Relaxed structures from a DFT study of the As vacancy at the Ga core of the 30° Shockley partial in GaAs (F-43m)

They can include metastable forms and reference structures, such as a clean host or a free molecule. Learned potentials proposed many of the starting structures, and made any amorphous part.

The defect in the dipole's cell (As287Ga288, charge +1), relaxed in r2SCAN:
575
Lattice="21.4436 -19.6645 0.9696 20.3312 19.6645 -0.8532 0 0 16.0337" pbc="T T T"
As 12.49 9.422 -0.344
Ga 28.725 10.22 -0.295
As 17.196 6.136 -0.179
As 24.152 6.122 -0.159
Ga 19.516 6.943 -0.152
Ga 26.459 6.925 -0.21
As 19.489 9.396 -0.162
As 26.43 9.378 -0.214
Ga 14.828 10.223 -0.224
Ga 21.805 10.206 -0.161
As 14.85 12.684 -0.192
Ga 24.116 13.472 -0.154
Ga 17.262 3.685 -0.115
As 21.806 12.66 -0.123
Ga 17.184 13.49 -0.126
As 24.138 15.927 -0.077
As 17.245 15.946 -0.039
Ga 19.579 16.777 -0.018
As 12.972 -0.455 0.145
Ga 15.217 0.417 0.058
Ga 22.038 0.402 0.058
Ga 12.989 -2.917 0.289
Ga 26.885 -2.883 0.268
As 29.289 -6.916 0.423
Ga 10.731 -6.306 0.467
As 10.759 -3.897 0.475
As 8.394 -7.012 0.591
Ga 31.575 -5.955 0.579
As 31.536 -3.405 0.589
Ga 6.101 -2.903 0.718
Ga 33.963 -2.807 0.887
As 6.14 -0.429 0.859
Ga 3.902 0.441 0.965
As 41.215 -0.423 1.098
As 34.12 -0.363 1.245
Ga 38.927 0.416 1.156
As 4.221 2.884 1.204
Ga 6.583 3.688 1.27
As 6.638 6.147 1.374
Ga 34.478 3.73 1.478
As 34.517 6.174 1.521
As 32.168 2.931 1.634
Ga 8.982 6.934 1.565
Ga 11.322 10.27 1.631
As 11.428 2.812 1.687
As 13.688 6.138 1.729
Ga 29.91 6.989 1.661
As 29.893 9.427 1.684
As 9.584 -0.622 1.764
Ga 13.743 3.68 1.802
As 27.633 6.104 1.782
Ga 22.991 6.935 1.849
Ga 16.017 6.95 1.81
As 15.999 9.407 1.792
As 22.962 9.387 1.839
Ga 18.325 10.215 1.841
Ga 25.273 10.194 1.798
As 25.265 12.646 1.832
As 18.435 2.858 1.913
As 25.383 2.852 1.902
Ga 27.686 3.639 1.871
Ga 20.745 3.673 1.92
As 20.68 6.124 1.861
As 18.338 12.671 1.879
Ga 20.659 13.486 1.892
As 20.708 15.942 1.977
Ga 23.025 16.772 1.956
As 16.282 -0.413 2.118
As 23.242 -0.423 2.056
Ga 11.767 0.397 2.078
Ga 18.581 0.41 2.074
Ga 25.543 0.409 2.057
As 18.733 -16.785 2.199
Ga 21.048 -15.953 2.171
As 21.11 -13.498 2.249
As 21.043 -3.686 2.197
Ga 16.41 -2.867 2.221
Ga 23.355 -2.875 2.208
Ga 16.494 -12.677 2.303
Ga 23.432 -12.677 2.263
As 16.498 -10.226 2.33
As 23.457 -10.218 2.294
Ga 18.809 -9.408 2.29
Ga 25.783 -9.398 2.342
As 18.788 -6.954 2.276
As 25.783 -6.933 2.322
Ga 21.101 -6.14 2.264
As 14.117 -3.704 2.308
As 28.08 -3.627 2.32
Ga 14.156 -6.159 2.351
Ga 28.115 -6.102 2.401
Ga 9.557 -3.011 2.407
As 30.448 -10.251 2.497
Ga 11.877 -9.444 2.46
As 11.862 -7.002 2.492
Ga 32.182 0.608 2.492
As 32.783 -6.909 2.56
Ga 7.234 -6.205 2.61
Ga 30.284 -2.42 2.581
As 7.252 -3.76 2.667
Ga 7.494 0.414 2.746
Ga 35.129 -6.141 2.772
As 35.176 -3.684 2.859
Ga 37.533 -2.889 2.94
As 2.83 -0.427 2.974
Ga 0.546 0.421 3.032
As 37.756 -0.43 3.133
Ga 35.478 0.397 3.215
As 7.797 2.828 3.262
As 35.616 2.871 3.439
Ga 33.374 6.972 3.546
Ga 10.17 3.589 3.613
Ga 31.042 3.805 3.626
As 10.163 6.076 3.601
As 28.907 2.611 3.736
As 31.048 6.223 3.657
Ga 12.49 6.939 3.707
As 12.49 9.417 3.661
Ga 28.737 10.217 3.709
Ga 29.193 -0.055 3.772
As 17.189 6.128 3.83
As 24.163 6.119 3.846
Ga 26.473 6.928 3.787
As 19.488 9.395 3.846
As 26.437 9.382 3.788
Ga 14.824 10.225 3.785
Ga 21.806 10.209 3.848
As 14.843 12.689 3.817
As 21.919 2.85 3.931
As 14.927 2.858 3.85
Ga 17.253 3.674 3.897
Ga 24.218 3.667 3.901
Ga 19.51 6.94 3.858
As 21.816 12.666 3.883
Ga 17.176 13.492 3.885
Ga 24.131 13.482 3.853
As 24.181 15.942 3.928
As 26.739 -0.448 4.034
Ga 22.071 0.399 4.046
As 17.229 15.949 3.975
Ga 19.559 16.776 3.993
As 19.775 -0.419 4.068
Ga 15.059 0.413 4.091
As 22.185 -16.783 4.17
Ga 17.586 -15.957 4.218
Ga 24.515 -15.952 4.184
As 17.577 -3.691 4.221
As 24.507 -3.71 4.24
Ga 19.878 -2.87 4.192
As 12.735 -0.435 4.2
As 17.638 -13.502 4.291
As 24.585 -13.496 4.27
Ga 19.951 -12.683 4.26
Ga 26.917 -12.683 4.337
As 19.963 -10.228 4.292
Ga 15.345 -9.419 4.346
Ga 22.28 -9.415 4.294
As 15.325 -6.969 4.339
As 22.261 -6.962 4.278
Ga 24.58 -6.158 4.309
Ga 17.629 -6.144 4.282
Ga 12.94 -2.884 4.301
Ga 26.809 -2.889 4.263
As 13.045 -10.255 4.429
As 26.951 -10.22 4.36
As 29.297 -6.926 4.431
Ga 29.283 -9.403 4.474
Ga 10.671 -6.145 4.484
Ga 31.622 -6.06 4.529
As 10.637 -3.665 4.499
As 31.659 -3.568 4.458
As 8.385 -7 4.598
Ga 6.169 -2.904 4.72
As 6.415 -0.44 4.817
Ga 34.026 -2.856 4.878
Ga 4.088 0.416 4.936
Ga 32.186 0.608 5.042
As 41.139 -0.423 5.12
As 34.358 -0.426 5.247
Ga 38.849 0.42 5.189
As 4.249 2.873 5.202
Ga 6.597 3.677 5.263
As 6.647 6.139 5.37
Ga 34.51 3.748 5.468
As 34.53 6.187 5.532
As 32.212 2.981 5.594
Ga 8.986 6.932 5.566
Ga 11.326 10.26 5.642
As 11.386 2.788 5.719
Ga 27.719 3.559 5.728
As 27.642 6.049 5.746
As 13.674 6.121 5.742
Ga 29.901 6.981 5.683
As 29.89 9.42 5.698
Ga 13.723 3.656 5.82
Ga 16.007 6.94 5.818
Ga 22.993 6.932 5.848
As 15.994 9.399 5.798
As 22.96 9.383 5.845
Ga 18.322 10.21 5.847
Ga 25.272 10.187 5.802
As 25.258 12.638 5.844
As 25.394 2.831 5.891
As 18.44 2.858 5.918
Ga 20.75 3.671 5.923
As 20.681 6.123 5.866
As 18.339 12.667 5.882
Ga 20.66 13.486 5.895
Ga 23.031 16.779 5.948
As 30.223 -0.447 6.019
Ga 18.599 0.409 6.044
Ga 25.536 0.383 6.015
As 20.714 15.943 5.973
As 16.306 -0.419 6.065
As 23.229 -0.431 6.062
As 18.712 -16.785 6.211
Ga 21.032 -15.955 6.183
As 21.034 -3.69 6.214
Ga 16.41 -2.872 6.214
Ga 23.342 -2.88 6.22
As 21.1 -13.501 6.258
Ga 16.502 -12.669 6.312
Ga 23.421 -12.679 6.273
As 16.501 -10.22 6.343
As 23.448 -10.224 6.302
Ga 18.81 -9.407 6.302
As 18.785 -6.954 6.29
As 25.772 -6.955 6.328
Ga 14.16 -6.165 6.344
Ga 21.097 -6.143 6.276
As 14.119 -3.711 6.285
As 28.079 -3.669 6.303
Ga 11.628 0.386 6.274
Ga 11.874 -9.453 6.431
Ga 25.775 -9.412 6.353
As 11.864 -7.011 6.431
Ga 28.098 -6.126 6.408
Ga 30.439 -2.86 6.423
As 30.45 -10.255 6.503
As 32.786 -6.926 6.574
Ga 7.228 -6.218 6.627
Ga 9.523 -3.01 6.624
As 7.225 -3.777 6.713
Ga 35.127 -6.145 6.79
As 35.178 -3.684 6.895
As 2.864 -0.418 6.91
Ga 7.351 0.434 6.947
Ga 37.528 -2.877 6.964
Ga 0.573 0.421 6.985
As 37.693 -0.416 7.19
As 9.517 -0.616 7.255
Ga 35.402 0.455 7.32
As 7.758 2.854 7.291
As 35.597 2.907 7.466
Ga 10.148 3.606 7.636
As 10.154 6.086 7.614
Ga 33.373 6.994 7.555
Ga 31.082 3.725 7.651
As 31.072 6.175 7.656
Ga 12.487 6.94 7.719
As 12.49 9.414 7.675
Ga 28.724 10.213 7.712
As 28.818 2.865 7.805
As 17.194 6.137 7.838
As 24.159 6.11 7.846
Ga 26.475 6.892 7.762
As 26.436 9.354 7.78
Ga 14.826 10.219 7.793
As 14.851 12.68 7.824
Ga 28.962 0.432 7.934
As 21.924 2.847 7.934
As 14.947 2.859 7.859
Ga 17.261 3.685 7.9
Ga 24.23 3.659 7.894
Ga 19.514 6.944 7.863
As 19.486 9.397 7.855
Ga 21.803 10.206 7.853
As 21.802 12.661 7.893
Ga 17.185 13.489 7.89
Ga 24.113 13.475 7.859
As 24.135 15.929 7.939
As 26.686 -0.432 8.04
Ga 22.047 0.396 8.049
As 17.249 15.945 7.977
Ga 19.581 16.777 7.998
As 19.74 -0.416 8.08
Ga 15.218 0.419 8.075
As 22.191 -16.785 8.167
Ga 17.58 -15.954 8.237
Ga 24.521 -15.957 8.182
As 17.56 -3.684 8.233
As 24.54 -3.692 8.238
Ga 19.864 -2.867 8.202
As 12.972 -0.455 8.162
As 17.638 -13.499 8.303
As 24.586 -13.502 8.27
Ga 19.951 -12.681 8.272
Ga 26.921 -12.698 8.34
As 19.967 -10.226 8.301
Ga 22.284 -9.412 8.303
As 22.269 -6.957 8.286
Ga 17.619 -6.138 8.292
Ga 24.588 -6.146 8.313
Ga 12.988 -2.917 8.305
Ga 26.863 -2.88 8.264
As 13.029 -10.222 8.438
As 26.949 -10.235 8.367
Ga 15.338 -9.411 8.356
As 15.312 -6.959 8.351
As 29.292 -6.944 8.439
Ga 29.281 -9.417 8.482
Ga 10.73 -6.309 8.481
As 10.758 -3.899 8.491
As 31.656 -3.619 8.497
As 8.393 -7.017 8.603
Ga 31.624 -6.095 8.556
Ga 6.099 -2.903 8.734
Ga 34.01 -2.816 8.899
As 6.138 -0.428 8.875
Ga 3.898 0.44 8.981
As 41.216 -0.423 9.11
Ga 38.927 0.415 9.168
As 4.219 2.883 9.221
As 34.167 -0.368 9.284
Ga 6.581 3.686 9.287
As 6.636 6.144 9.392
Ga 34.493 3.756 9.507
As 34.53 6.195 9.54
Ga 8.98 6.93 9.583
As 11.428 2.813 9.705
As 32.194 2.996 9.663
Ga 29.911 6.998 9.666
As 29.894 9.434 9.696
Ga 11.326 10.253 9.661
As 9.583 -0.622 9.781
Ga 13.742 3.684 9.823
Ga 27.674 3.68 9.824
As 13.684 6.144 9.753
As 27.626 6.131 9.781
Ga 16.015 6.951 9.828
As 15.996 9.408 9.812
As 22.964 9.384 9.848
Ga 25.275 10.189 9.793
As 25.265 12.643 9.838
As 18.438 2.859 9.926
As 25.383 2.852 9.912
Ga 20.751 3.67 9.927
As 20.683 6.122 9.872
Ga 22.996 6.932 9.852
Ga 18.323 10.216 9.859
As 18.334 12.672 9.899
Ga 20.656 13.487 9.91
As 30.055 -0.422 9.97
Ga 25.51 0.402 10.024
As 20.705 15.943 9.997
Ga 23.023 16.771 9.975
As 16.288 -0.411 10.133
As 23.218 -0.425 10.068
Ga 11.767 0.398 10.095
Ga 18.59 0.411 10.087
As 18.729 -16.787 10.215
Ga 21.043 -15.957 10.188
As 21.044 -3.686 10.214
Ga 16.411 -2.864 10.238
Ga 23.356 -2.875 10.218
As 21.106 -13.502 10.265
Ga 16.503 -12.664 10.322
Ga 23.427 -12.685 10.28
As 16.504 -10.216 10.347
As 23.449 -10.229 10.31
Ga 18.813 -9.403 10.307
As 18.789 -6.951 10.293
As 25.766 -6.96 10.335
Ga 21.101 -6.139 10.28
As 14.118 -3.702 10.325
As 28.049 -3.686 10.322
Ga 25.773 -9.417 10.358
Ga 14.158 -6.156 10.367
Ga 28.091 -6.144 10.414
Ga 9.557 -3.012 10.422
Ga 30.366 -2.835 10.398
Ga 32.178 0.659 10.359
As 30.448 -10.258 10.516
Ga 11.879 -9.439 10.474
As 11.863 -6.997 10.507
As 32.792 -6.937 10.596
Ga 7.235 -6.207 10.623
As 7.251 -3.761 10.682
Ga 35.134 -6.152 10.791
Ga 7.493 0.413 10.763
As 35.191 -3.693 10.882
Ga 37.547 -2.89 10.963
As 2.828 -0.427 10.991
Ga 0.543 0.42 11.049
As 37.791 -0.436 11.159
Ga 35.515 0.373 11.247
As 7.797 2.828 11.28
As 35.622 2.86 11.458
Ga 10.171 3.59 11.632
As 10.163 6.077 11.621
Ga 33.386 6.999 11.563
Ga 31.087 3.864 11.669
As 31.056 6.272 11.674
Ga 12.487 6.948 11.736
As 12.483 9.43 11.702
Ga 28.741 10.223 11.722
As 28.844 2.877 11.821
As 17.192 6.129 11.846
Ga 26.457 6.965 11.78
As 26.433 9.408 11.796
Ga 14.822 10.226 11.807
As 14.837 12.689 11.844
As 14.93 2.859 11.867
As 21.918 2.855 11.946
Ga 17.257 3.675 11.912
Ga 24.214 3.675 11.905
As 24.16 6.127 11.858
Ga 19.515 6.939 11.872
As 19.491 9.394 11.861
Ga 21.81 10.207 11.86
As 21.817 12.664 11.899
Ga 17.172 13.491 11.909
Ga 24.133 13.476 11.866
As 24.182 15.938 11.943
Ga 28.906 0.403 11.961
As 17.224 15.947 12.005
Ga 19.556 16.774 12.017
As 19.777 -0.416 12.089
As 26.634 -0.425 12.072
Ga 15.064 0.415 12.107
Ga 22.071 0.407 12.064
As 22.183 -16.783 12.186
Ga 17.584 -15.958 12.238
Ga 24.513 -15.953 12.201
As 17.581 -3.686 12.239
As 24.531 -3.692 12.249
Ga 19.884 -2.867 12.209
As 12.738 -0.432 12.217
As 17.643 -13.501 12.308
As 24.584 -13.498 12.288
Ga 19.954 -12.68 12.278
As 19.967 -10.224 12.309
Ga 22.284 -9.41 12.311
As 22.266 -6.955 12.294
Ga 17.634 -6.138 12.299
Ga 24.586 -6.147 12.322
Ga 12.942 -2.882 12.317
Ga 26.847 -2.872 12.284
Ga 26.916 -12.685 12.355
As 13.054 -10.234 12.446
As 26.949 -10.222 12.378
Ga 15.354 -9.406 12.363
As 15.331 -6.959 12.356
As 29.297 -6.932 12.446
Ga 29.282 -9.406 12.491
Ga 10.673 -6.14 12.499
As 10.638 -3.661 12.515
As 31.65 -3.572 12.485
As 8.386 -6.994 12.613
Ga 31.623 -6.059 12.558
Ga 6.17 -2.906 12.736
As 6.413 -0.441 12.834
Ga 32.284 0.679 12.836
Ga 34.036 -2.847 12.889
Ga 4.087 0.416 12.954
As 41.148 -0.425 13.145
Ga 38.862 0.418 13.216
As 4.249 2.873 13.219
As 34.382 -0.429 13.276
Ga 6.598 3.679 13.281
As 6.648 6.143 13.389
Ga 34.527 3.768 13.479
As 34.542 6.204 13.546
As 32.241 2.993 13.613
Ga 8.987 6.937 13.586
As 11.387 2.789 13.736
Ga 29.912 7.012 13.706
As 29.895 9.445 13.721
Ga 11.312 10.301 13.68
Ga 13.725 3.655 13.838
Ga 27.639 3.749 13.762
As 13.677 6.121 13.762
As 27.612 6.182 13.783
Ga 16.011 6.94 13.836
As 15.997 9.399 13.817
Ga 25.272 10.19 13.823
As 30.287 -0.365 13.944
As 18.441 2.859 13.935
As 25.374 2.867 13.922
Ga 20.751 3.673 13.942
As 20.683 6.124 13.883
Ga 22.994 6.935 13.866
As 22.962 9.386 13.862
Ga 18.325 10.209 13.864
As 25.26 12.64 13.862
As 18.341 12.666 13.901
Ga 20.663 13.484 13.913
As 20.715 15.941 13.992
Ga 23.033 16.776 13.966
As 16.308 -0.417 14.082
As 23.211 -0.42 14.105
Ga 18.6 0.411 14.065
Ga 25.496 0.417 14.056
As 18.717 -16.785 14.23
Ga 21.035 -15.954 14.201
As 21.047 -3.682 14.231
Ga 16.413 -2.869 14.23
Ga 23.359 -2.872 14.234
As 21.103 -13.498 14.276
Ga 16.513 -12.658 14.327
Ga 23.423 -12.675 14.29
As 23.451 -10.218 14.32
Ga 18.817 -9.399 14.319
As 18.792 -6.947 14.308
As 25.774 -6.944 14.344
Ga 21.104 -6.135 14.293
As 14.121 -3.706 14.303
As 28.076 -3.657 14.322
Ga 11.629 0.386 14.291
As 16.509 -10.21 14.36
Ga 11.881 -9.438 14.449
Ga 25.777 -9.405 14.369
As 11.867 -6.999 14.449
Ga 14.164 -6.158 14.361
Ga 28.101 -6.121 14.418
Ga 30.4 -2.798 14.429
As 30.448 -10.246 14.524
As 32.757 -6.864 14.636
Ga 7.23 -6.217 14.645
Ga 9.524 -3.009 14.641
As 7.226 -3.777 14.73
Ga 35.117 -6.137 14.814
As 35.151 -3.679 14.924
As 2.868 -0.42 14.93
Ga 37.511 -2.875 14.989
Ga 0.578 0.421 15.008
Ga 7.351 0.434 14.964
As 37.697 -0.415 15.218
As 9.518 -0.615 15.272
Ga 35.406 0.458 15.326
As 7.759 2.854 15.307
Ga 28.817 0.65 15.528
As 35.603 2.907 15.477
Ga 31.118 3.745 15.643
As 10.155 6.088 15.63
Ga 33.382 7.004 15.569
Ga 10.149 3.607 15.653
As 31.08 6.19 15.679
Ga 12.486 6.944 15.734
As 28.802 3.012 15.797
As 14.949 2.856 15.874
Ga 24.216 3.675 15.929
As 21.916 2.852 15.961
As 19.736 -0.414 16.105
As 26.727 -0.417 16.087
As 22.194 -16.783 16.186
Ga 24.524 -15.953 16.199
As 17.563 -3.682 16.249
Ga 19.868 -2.865 16.219
Ga 17.587 -15.952 16.254
As 17.641 -13.497 16.319
As 24.59 -13.497 16.287
Ga 19.954 -12.677 16.29
As 19.972 -10.221 16.319
Ga 22.29 -9.403 16.322
As 22.278 -6.947 16.304
Ga 17.621 -6.136 16.309
Ga 24.6 -6.131 16.334
As 24.552 -3.672 16.259
Ga 26.924 -12.689 16.357
As 26.954 -10.221 16.385
Ga 15.342 -9.407 16.373
As 15.315 -6.956 16.368
As 13.032 -10.215 16.455
Ga 29.285 -9.399 16.501
